Relaxed structures: I41/amd Sn(100) on P63/mmc Ta2AlC(0001)

7 cells of Sn(100) on 16 of Ta2AlC(0001), with [013] along [7-5-20]; the film is strained by +1.5% and −1.3% in the plane and −0.2% along its normal. The learned potential PET-MAD placed the film on the substrate, for up to three pairs of terminations. DFT then relaxed up to 6 Å on each side of the interface, with the rest of the substrate held and the rest of the film rigid, and the same atoms of each slab alone.

The interface (Al32C32Sn56Ta64), relaxed in r2SCAN+rVV10:
184
Lattice="-3.0678 10.6273 0 -12.2714 0 0 0 0 35.84" pbc="T T F"
Al -12.271 1.766 6.555
Al -9.203 1.766 6.555
Al -6.135 1.766 6.555
Al -3.067 1.766 6.555
Al -10.737 4.423 6.555
Al -7.669 4.423 6.555
Al -4.601 4.423 6.555
Al -1.534 4.423 6.555
Al -12.271 7.079 6.555
Al -9.203 7.079 6.555
Al -6.135 7.079 6.555
Al -3.067 7.079 6.555
Al -13.805 9.736 6.555
Al -10.737 9.736 6.555
Al -7.669 9.736 6.555
Al -4.601 9.736 6.555
Ta -10.739 0.887 8.78
Ta -7.671 0.887 8.78
Ta -4.603 0.887 8.78
Ta -1.535 0.887 8.78
Ta -12.273 3.543 8.78
Ta -9.205 3.543 8.78
Ta -6.137 3.543 8.78
Ta -3.069 3.543 8.78
Ta -13.807 6.2 8.78
Ta -10.739 6.2 8.78
Ta -7.671 6.2 8.78
Ta -4.603 6.2 8.78
Ta -12.273 8.857 8.78
Ta -9.205 8.857 8.78
Ta -6.137 8.857 8.78
Ta -3.069 8.857 8.78
C -9.203 0 10.032
C -6.135 0 10.032
C -3.067 0 10.032
C 0.001 0 10.032
C -10.737 2.657 10.032
C -7.669 2.657 10.032
C -4.601 2.657 10.032
C -1.533 2.657 10.032
C -12.271 5.314 10.032
C -9.203 5.314 10.032
C -6.135 5.314 10.032
C -3.067 5.314 10.032
C -13.805 7.97 10.032
C -10.737 7.97 10.032
C -7.669 7.97 10.032
C -4.601 7.97 10.032
Ta -12.271 1.771 11.3
Ta -9.204 1.771 11.3
Ta -6.136 1.771 11.3
Ta -3.068 1.771 11.3
Ta -10.738 4.428 11.3
Ta -7.67 4.428 11.3
Ta -4.602 4.428 11.3
Ta -1.534 4.428 11.3
Ta -12.271 7.085 11.3
Ta -9.204 7.085 11.3
Ta -6.136 7.085 11.3
Ta -3.068 7.085 11.3
Ta -13.805 9.742 11.3
Ta -10.738 9.742 11.3
Ta -7.67 9.742 11.3
Ta -4.602 9.742 11.3
Al -10.738 0.886 13.519
Al -7.67 0.886 13.519
Al -4.602 0.886 13.519
Al -1.534 0.886 13.519
Al -12.271 3.542 13.519
Al -9.204 3.542 13.519
Al -6.136 3.542 13.519
Al -3.068 3.542 13.519
Al -13.805 6.199 13.519
Al -10.738 6.199 13.519
Al -7.67 6.199 13.519
Al -4.602 6.199 13.519
Al -12.271 8.856 13.519
Al -9.204 8.856 13.519
Al -6.136 8.856 13.519
Al -3.068 8.856 13.519
Ta -9.211 1.765 15.711
Ta -6.116 1.774 15.713
Ta -10.752 4.431 15.749
Ta -7.673 4.446 15.714
Ta -4.584 4.436 15.746
Ta -6.137 7.092 15.746
Ta -13.808 9.724 15.748
Ta -10.736 9.734 15.741
Ta -7.665 9.737 15.75
Ta -12.275 1.765 15.754
Ta -3.051 1.773 15.753
Ta -1.531 4.426 15.775
Ta -12.278 7.075 15.768
Ta -9.22 7.091 15.751
Ta -3.068 7.079 15.765
Ta -4.603 9.735 15.769
C -7.662 2.666 16.907
C -9.197 0.001 16.972
C -6.137 0.014 16.979
C -3.074 0.004 17.024
C -10.732 2.65 16.983
C -4.591 2.674 16.987
C -1.525 2.653 17.036
C -12.267 5.308 17.036
C -9.218 5.312 16.982
C -6.145 5.317 16.976
C -3.066 5.308 17.031
C -13.806 7.961 17.028
C -10.747 7.975 17.021
C -7.693 7.971 17.016
C -4.618 7.956 17.024
C -15.328 10.619 17.019
Ta -10.722 0.872 18.221
Ta -7.67 0.943 18.184
Ta -4.603 0.912 18.214
Ta -9.171 3.519 18.188
Ta -6.159 3.539 18.197
Ta -7.694 6.2 18.215
Ta -1.522 0.872 18.278
Ta -12.236 3.515 18.281
Ta -3.07 3.526 18.295
Ta -13.802 6.183 18.284
Ta -10.725 6.202 18.277
Ta -4.631 6.169 18.252
Ta -3.079 8.834 18.264
Ta -12.276 8.886 18.258
Ta -9.231 8.907 18.264
Ta -6.162 8.851 18.266
Sn -7.642 2.69 20.534
Sn -10.318 4.301 20.606
Sn -6.253 6.844 20.61
Sn -3.142 6.957 20.645
Sn -12.207 7.142 20.643
Sn -9.157 7.13 20.616
Sn -7.87 9.971 20.627
Sn -10.887 10.205 20.628
Sn -12.036 1.77 20.672
Sn -3.105 1.763 20.683
Sn -4.89 4.152 20.672
Sn -1.435 4.37 20.659
Sn -4.707 9.674 20.661
Sn -13.84 9.776 20.654
Sn -7.417 3.184 23.417
Sn -8.149 0.153 23.522
Sn -4.447 2.906 23.505
Sn -10.112 4.471 23.52
Sn -13.11 4.751 23.54
Sn -3.374 6.23 23.544
Sn -6.337 6.302 23.509
Sn -8.224 10.399 23.545
Sn -10.89 1.539 23.556
Sn -1.647 1.812 23.576
Sn -9.101 7.424 23.568
Sn -12.063 7.69 23.568
Sn -14.627 9.165 23.591
Sn -5.349 9.451 23.59
Sn -1.888 0.695 26.468
Sn -4.846 1.053 26.471
Sn -7.586 2.213 26.468
Sn -10.543 2.571 26.471
Sn -13.283 3.732 26.468
Sn -3.969 4.09 26.471
Sn -6.709 5.25 26.468
Sn -9.666 5.608 26.471
Sn -12.407 6.768 26.468
Sn -3.092 7.126 26.471
Sn -5.833 8.286 26.468
Sn -8.79 8.644 26.471
Sn -11.53 9.805 26.468
Sn -14.487 10.162 26.471
Sn -8.077 0.46 29.213
Sn -10.909 1.274 29.214
Sn -1.503 1.978 29.213
Sn -4.335 2.793 29.214
Sn -7.201 3.496 29.213
Sn -10.033 4.311 29.214
Sn -12.898 5.014 29.213
Sn -3.459 5.829 29.214
Sn -6.324 6.532 29.213
Sn -9.156 7.347 29.214
Sn -12.022 8.051 29.213
Sn -2.582 8.866 29.214
Sn -5.448 9.569 29.213
Sn -8.28 10.384 29.214

The strained slab of I41/amd Sn(100) alone (Sn56), relaxed in r2SCAN+rVV10:
56
Lattice="-3.0678 10.6273 0 -12.2714 0 0 0 0 21.6" pbc="T T F"
Sn -1.972 0.403 6.635
Sn -4.827 1.15 6.638
Sn -7.669 1.92 6.633
Sn -10.524 2.667 6.64
Sn -1.096 3.439 6.633
Sn -3.95 4.186 6.637
Sn -6.792 4.956 6.636
Sn -9.647 5.703 6.637
Sn -12.49 6.473 6.636
Sn -3.073 7.221 6.635
Sn -5.916 7.993 6.636
Sn -8.77 8.74 6.636
Sn -11.612 9.511 6.635
Sn -14.468 10.257 6.637
Sn -8.148 0.254 9.35
Sn -1.576 1.772 9.349
Sn -7.272 3.289 9.348
Sn -12.971 4.808 9.349
Sn -3.468 5.845 9.349
Sn -9.167 7.362 9.349
Sn -2.592 8.881 9.35
Sn -5.519 9.363 9.35
Sn -10.92 1.29 9.352
Sn -4.346 2.808 9.351
Sn -10.044 4.327 9.351
Sn -6.395 6.326 9.351
Sn -12.093 7.844 9.35
Sn -8.29 10.399 9.35
Sn -1.923 0.591 12.261
Sn -4.88 0.949 12.264
Sn -7.62 2.109 12.261
Sn -10.577 2.467 12.264
Sn -1.046 3.627 12.261
Sn -4.003 3.985 12.264
Sn -6.744 5.145 12.261
Sn -9.701 5.503 12.264
Sn -12.441 6.664 12.261
Sn -3.127 7.021 12.264
Sn -5.867 8.182 12.261
Sn -8.824 8.54 12.264
Sn -11.565 9.7 12.261
Sn -14.522 10.058 12.264
Sn -8.112 0.355 15.006
Sn -10.944 1.17 15.007
Sn -1.538 1.873 15.006
Sn -4.37 2.688 15.007
Sn -7.235 3.391 15.006
Sn -10.067 4.206 15.007
Sn -12.933 4.91 15.006
Sn -3.493 5.725 15.007
Sn -6.359 6.428 15.006
Sn -9.191 7.243 15.007
Sn -12.056 7.946 15.006
Sn -2.617 8.761 15.007
Sn -5.482 9.464 15.006
Sn -8.314 10.279 15.007
